Relaxed surfaces of MgC10Si10 (R3m)

Miller indices refer to the conventional cell with roughly a = 3.1 Å, c = 81.2 Å. A slab's termination, or an adsorbate's site, needn't be the most stable one. Unless it was free, the lattice is the bulk crystal's, which may come from another functional.

A (0001) slab (20 C, 2 Mg and 20 Si atoms), relaxed in r2SCAN with the first 30 atoms held:
42
Lattice="3.0731 0 0 0 5.3228 0 0 0 41.4153" pbc="T T F"
Si 0 1.774 11.828
Si 1.537 4.436 11.828
C 1.537 0.887 12.465
C 0 3.549 12.465
Si 1.537 0.887 14.352
Si 0 3.549 14.352
C 0 0 14.978
C 1.537 2.661 14.978
Si 0 0 16.871
Si 1.537 2.661 16.871
C 1.537 0.887 17.504
C 0 3.549 17.504
Si 1.537 0.887 19.391
Si 0 3.549 19.391
C 0 1.774 20.02
C 1.537 4.436 20.02
Si 0 1.774 21.907
Si 1.537 4.436 21.907
C 0 0 22.534
C 1.537 2.661 22.534
Si 0 0 24.427
Si 1.537 2.661 24.427
C 0 1.774 25.06
C 1.537 4.436 25.06
Si 0 1.774 26.947
Si 1.537 4.436 26.947
C 1.537 0.887 27.575
C 0 3.549 27.575
Si 1.537 0.887 29.463
Si 0 3.549 29.463
Mg 0 5.229 7.415
C 1.537 0.838 8.783
C 0 3.571 8.856
Si 0 1.801 9.353
Si 1.537 4.389 9.477
C 1.537 2.658 30.046
C 0 0.003 30.114
Si 1.537 2.711 31.921
Si 0 5.28 32.05
C 1.537 0.927 32.645
C 0 3.52 32.573
Mg 0 1.85 33.921

A (11-20) slab (70 C, 7 Mg and 70 Si atoms), relaxed in r2SCAN:
147
Lattice="5.3228 0 0 1.7743 27.0953 0 0 0 23.5394" pbc="T T F"
C 3.604 5.371 7.115
C 3.583 10.399 7.128
C 1.78 12.891 7.14
C 1.727 17.945 7.134
C 3.651 1.416 7.243
C 5.34 7.911 7.21
C 5.335 15.439 7.209
C 3.486 20.438 7.152
C 5.2 23.01 7.206
C 3.44 25.643 7.241
Mg 7.086 27.035 7.154
Si 2.138 2.273 7.412
Si 2.062 4.598 7.436
Si 3.769 7.118 7.368
Si 5.167 9.648 7.393
Si 3.365 12.136 7.377
Si 1.585 14.637 7.368
Si 5.477 17.179 7.395
Si 1.906 19.683 7.388
Si 3.645 22.184 7.385
Si 4.962 24.75 7.405
Si 4.497 2.276 8.637
Si 4.484 4.677 8.621
Si 2.702 9.739 8.622
Si 0.886 12.254 8.629
Si 2.615 17.282 8.62
Si 4.389 19.794 8.63
Si 6.142 22.334 8.649
Si 2.587 24.836 8.65
Mg 4.437 27.057 8.633
C 0.949 1.631 8.681
C 0.928 5.34 8.666
Si 0.946 7.23 8.651
C 2.7 7.853 8.676
C 0.937 10.377 8.679
C 4.446 12.895 8.667
Si 4.407 14.774 8.653
C 2.648 15.397 8.67
C 4.376 17.914 8.677
C 6.14 20.448 8.666
C 2.574 22.943 8.681
C 6.14 25.502 8.694
C 3.636 1.635 10.239
Si 1.854 4.683 10.249
C 3.626 5.328 10.218
Si 3.615 7.209 10.244
C 5.388 7.835 10.229
Si 5.355 9.73 10.239
C 3.571 10.354 10.22
Si 3.541 12.243 10.237
C 1.759 12.866 10.221
Si 1.739 14.755 10.239
C 5.284 15.377 10.232
Si 5.285 17.272 10.24
C 1.739 17.896 10.219
Si 1.733 19.788 10.236
C 3.51 20.405 10.222
Si 3.492 22.296 10.241
C 5.265 22.922 10.236
Si 5.241 24.814 10.247
C 3.472 25.49 10.249
Mg 7.088 27.078 10.224
Si 1.872 2.291 10.253
C 0.954 1.606 11.77
Si 4.509 2.3 11.77
Si 4.502 4.688 11.77
C 0.949 5.344 11.77
Si 0.943 7.225 11.77
C 2.715 7.845 11.77
Si 2.702 9.736 11.77
C 0.921 10.363 11.77
Si 0.892 12.252 11.77
C 4.433 12.873 11.77
Si 4.412 14.763 11.77
C 2.634 15.383 11.77
Si 2.614 17.28 11.77
C 4.389 17.904 11.77
Si 4.382 19.792 11.77
C 6.157 20.414 11.77
Si 6.143 22.305 11.77
C 2.592 22.92 11.77
Si 2.602 24.816 11.77
C 6.152 25.502 11.77
Mg 4.428 27.077 11.77
C 3.636 1.635 13.3
Si 1.872 2.291 13.287
Si 1.854 4.683 13.29
C 3.626 5.328 13.321
Si 3.615 7.209 13.295
C 5.388 7.835 13.31
Si 5.355 9.73 13.3
C 3.571 10.354 13.32
Si 3.541 12.243 13.302
C 1.759 12.866 13.319
Si 1.739 14.755 13.3
C 5.284 15.377 13.307
Si 5.285 17.272 13.299
C 1.739 17.896 13.32
Si 1.733 19.788 13.303
C 3.51 20.405 13.317
Si 3.492 22.296 13.298
C 5.265 22.922 13.303
Si 5.241 24.814 13.292
C 3.472 25.49 13.29
Mg 7.088 27.078 13.316
C 6.14 25.502 14.846
C 0.949 1.631 14.859
Si 4.497 2.276 14.902
Si 4.484 4.677 14.919
C 0.928 5.34 14.873
Si 0.946 7.23 14.888
C 2.7 7.853 14.863
Si 2.702 9.739 14.917
C 0.937 10.377 14.86
Si 0.886 12.254 14.91
C 4.446 12.895 14.873
Si 4.407 14.774 14.887
C 2.648 15.397 14.87
Si 2.615 17.282 14.92
C 4.376 17.914 14.862
Si 4.389 19.794 14.909
C 6.14 20.448 14.874
Si 6.142 22.334 14.89
C 2.574 22.943 14.859
Si 2.587 24.836 14.89
Mg 4.437 27.057 14.906
Si 2.138 2.273 16.128
Si 2.062 4.598 16.104
Si 5.167 9.648 16.147
Si 5.477 17.179 16.144
Si 4.962 24.75 16.134
Si 3.769 7.118 16.171
Si 3.365 12.136 16.163
Si 1.585 14.637 16.171
Si 1.906 19.683 16.152
Si 3.645 22.184 16.154
C 3.651 1.416 16.296
C 5.34 7.911 16.329
C 5.335 15.439 16.33
C 5.2 23.01 16.333
C 3.44 25.643 16.299
C 3.604 5.371 16.425
C 3.583 10.399 16.411
C 1.78 12.891 16.4
C 1.727 17.945 16.406
C 3.486 20.438 16.387
Mg 7.086 27.035 16.385

A (0001) slab (10 C, 1 Mg and 10 Si atoms), relaxed in r2SCAN with the first 13 atoms held:
21
Lattice="3.0731 0 0 -1.5366 2.6614 0 0 0 39.8355" pbc="T T F"
Si 0 0 12.772
C 0 1.774 13.398
Si 0 1.774 15.291
C 0 0 15.924
Si 0 0 17.812
C 1.537 0.887 18.44
Si 1.537 0.887 20.327
C 0 1.774 20.954
Si 0 1.774 22.847
C 1.537 0.887 23.48
Si 1.537 0.887 25.367
C 0 0 25.996
Si 0 0 27.883
C 0 0 7.528
Si 1.537 0.887 7.762
Si 1.537 0.887 10.262
C 0 0 10.876
C 0 1.774 28.508
Si 0 1.774 30.402
C 0 0 31.065
Mg 1.537 0.887 32.759

A (01-12) slab (40 C, 4 Mg and 40 Si atoms), relaxed in r2SCAN with the first 35 atoms held:
84
Lattice="3.0731 0 0 0 27.1533 0 0 0 25.5601" pbc="T T F"
C 1.537 1.291 10.685
Si 0 14.488 10.66
C 1.537 5.007 10.928
C 0 17.633 10.866
Si 0 19.517 10.989
Si 1.537 6.891 11.052
C 1.537 10.036 11.258
Si 1.537 11.919 11.381
Mg 0 26.809 11.467
C 1.537 20.086 11.916
C 0 7.457 11.978
Si 1.537 21.97 12.039
Si 0 9.346 12.101
C 1.537 25.16 12.248
Si 1.537 1.868 12.501
C 0 14.997 12.471
Si 0 16.886 12.595
Si 1.537 4.256 12.657
C 0 22.535 12.965
Si 0 24.423 13.089
C 1.537 12.43 13.192
C 0 1.117 13.341
Si 1.537 14.314 13.316
C 1.537 17.46 13.522
C 0 4.834 13.584
Si 1.537 19.343 13.645
Si 0 6.717 13.707
C 0 9.862 13.913
Si 0 11.745 14.037
Mg 1.537 26.636 14.123
C 1.537 7.283 14.633
C 0 19.912 14.571
Si 0 21.796 14.695
Si 1.537 9.172 14.757
C 0 24.986 14.904
C 0 15.369 7.299
Si 1.537 4.519 7.385
Si 0 17.073 7.502
Si 1.537 2.295 7.624
Si 1.537 14.618 7.938
C 0 1.394 8.009
C 1.537 12.795 8.073
C 0 5.265 8.154
C 1.537 17.866 8.153
Si 1.537 19.747 8.212
Si 0 7.081 8.523
Si 0 11.991 8.63
C 0 10.155 8.654
Mg 1.537 26.77 8.733
C 0 20.306 9.195
C 1.537 7.643 9.324
Si 1.537 9.554 9.38
Si 0 22.058 9.639
C 0 25.422 9.635
C 1.537 15.171 9.845
Si 0 2.021 9.877
Si 0 4.427 9.981
Si 1.537 17.028 9.951
C 1.537 22.77 10.258
Si 1.537 24.718 10.377
C 0 12.608 10.566
C 1.537 14.879 15.121
Si 0 1.557 15.231
Si 1.537 16.771 15.312
Si 0 4.155 15.391
C 1.537 22.377 15.585
Si 1.537 24.272 15.73
C 1.537 0.862 15.95
C 0 12.375 15.927
Si 0 14.269 15.877
C 1.537 4.735 16.116
C 0 17.281 16.124
Si 0 19.118 16.398
Si 1.537 6.516 16.482
Si 1.537 11.655 16.645
C 1.537 9.804 16.661
Mg 0 26.644 16.908
C 1.537 19.859 17.056
C 0 7.221 17.179
Si 0 8.931 17.212
Si 1.537 21.665 17.453
C 1.537 24.937 17.565
Si 0 24.057 18.1
C 0 22.323 18.17

A (11-23) slab (70 C, 7 Mg and 70 Si atoms), relaxed in r2SCAN with the first 55 atoms held:
147
Lattice="5.3228 0 0 -0.8871 27.1388 0 0 0 24.9693" pbc="T T F"
Si 0.887 6.923 10.546
C 2.661 7.548 10.581
Si 2.661 9.438 10.689
C 0.887 10.07 10.724
Si 0.887 11.955 10.831
C 4.436 12.582 10.867
Si 4.436 14.466 10.974
C 2.661 15.092 11.009
Si 2.661 16.982 11.116
C 4.436 17.614 11.152
Si 4.436 19.498 11.259
C 0.887 20.126 11.295
Si 0.887 22.01 11.402
C 2.661 22.634 11.437
Si 2.661 24.523 11.544
C 0.887 25.202 11.583
Mg 4.436 26.795 11.673
C 3.549 1.233 11.762
Si 1.774 1.927 11.802
Si 1.774 4.316 11.937
C 3.549 4.952 11.973
Si 3.549 6.836 12.08
C 0 7.461 12.115
Si 0 9.351 12.223
C 3.549 9.983 12.259
Si 3.549 11.868 12.365
C 1.774 12.495 12.401
Si 1.774 14.379 12.508
C 0 15.005 12.543
Si 0 16.895 12.65
C 1.774 17.527 12.686
Si 1.774 19.411 12.793
C 3.549 20.039 12.829
Si 3.549 21.923 12.936
C 0 22.547 12.971
Si 0 24.436 13.078
C 3.549 25.115 13.117
Mg 1.774 26.708 13.207
C 0.887 1.146 13.296
Si 4.436 1.84 13.336
Si 4.436 4.229 13.471
C 0.887 4.865 13.507
Si 0.887 6.749 13.614
C 2.661 7.374 13.65
Si 2.661 9.264 13.757
C 0.887 9.896 13.793
Si 0.887 11.781 13.899
C 4.436 12.408 13.935
Si 4.436 14.292 14.042
C 2.661 14.918 14.077
Si 2.661 16.808 14.185
C 4.436 17.44 14.22
Si 4.436 19.324 14.327
C 0.887 19.952 14.363
Si 0.887 21.836 14.47
C 0.771 1.459 7.242
C 0.844 5.239 7.334
Si 4.533 2.164 7.421
Si 4.587 4.487 7.543
C 2.618 7.778 7.577
C 0.899 10.287 7.637
Si 1.044 6.967 7.681
Si 2.474 9.506 7.849
C 4.451 12.784 7.792
Si 0.708 12.009 7.981
C 2.703 15.33 7.997
Si 4.272 14.515 8.111
C 4.425 17.834 8.063
C 0.871 20.323 8.222
Si 2.85 17.057 8.278
Si 4.613 19.555 8.411
C 2.619 22.864 8.413
Mg -0.688 26.834 8.381
Si 1.05 22.053 8.549
Si 1.737 2.046 8.635
C 0.907 25.471 8.614
C 3.499 1.493 8.739
Si 2.417 24.593 8.727
Si 1.753 4.48 8.784
C 3.517 5.138 8.884
Si 3.546 7.026 8.977
C -0.02 7.651 9.027
Si 0.013 9.541 9.086
C 3.573 10.174 9.173
Si 3.554 12.056 9.237
C 1.794 12.699 9.306
Si 1.775 14.579 9.399
C 0.018 15.203 9.45
Si -0.013 17.089 9.513
C 1.75 17.719 9.602
Si 1.768 19.599 9.667
C 3.525 20.242 9.736
Si 3.546 22.124 9.824
C -0.023 22.742 9.884
Si 0.015 24.64 9.971
C 3.568 25.31 10.028
Mg 1.804 26.918 10.04
C 0.894 1.387 10.243
Si 4.457 2.012 10.282
Si 4.449 4.394 10.421
C 0.899 5.033 10.42
C 2.669 22.46 14.511
Si 2.638 24.352 14.594
C 0.877 25.014 14.63
Mg 4.443 26.569 14.695
C 3.51 1.06 14.816
Si 1.748 1.738 14.902
Si 1.745 4.123 15.072
C 3.511 4.795 15.073
Si 3.543 6.677 15.193
C -0.021 7.302 15.211
C 3.572 9.827 15.347
Si 0.012 9.187 15.361
Si 3.553 11.704 15.495
C 1.794 12.35 15.5
Si 1.776 14.229 15.619
C 0.02 14.856 15.64
Si -0.01 16.737 15.789
C 1.753 17.375 15.774
Si 1.771 19.251 15.922
C 3.527 19.904 15.933
Si 3.542 21.786 16.059
C -0.025 22.408 16.073
C 0.863 0.827 16.243
Si 4.639 3.949 16.248
Si 0.016 24.294 16.193
C 3.558 24.987 16.208
Mg 1.743 26.59 16.245
Si 4.576 1.637 16.256
Si 1.043 6.474 16.471
C 0.86 4.714 16.621
Si 2.471 9.018 16.585
C 2.614 7.271 16.669
Si 0.706 11.517 16.737
C 0.896 9.768 16.887
Si 4.272 14.021 16.891
C 4.449 12.265 17.014
Si 2.853 16.568 17.013
C 2.705 14.821 17.097
Si 4.617 19.067 17.165
C 4.428 17.318 17.314
Si 1.05 21.569 17.317
C 0.875 19.813 17.441
Si 2.413 24.148 17.429
C 2.603 22.392 17.536
C 0.91 25.046 17.636
Mg -0.625 26.453 17.67
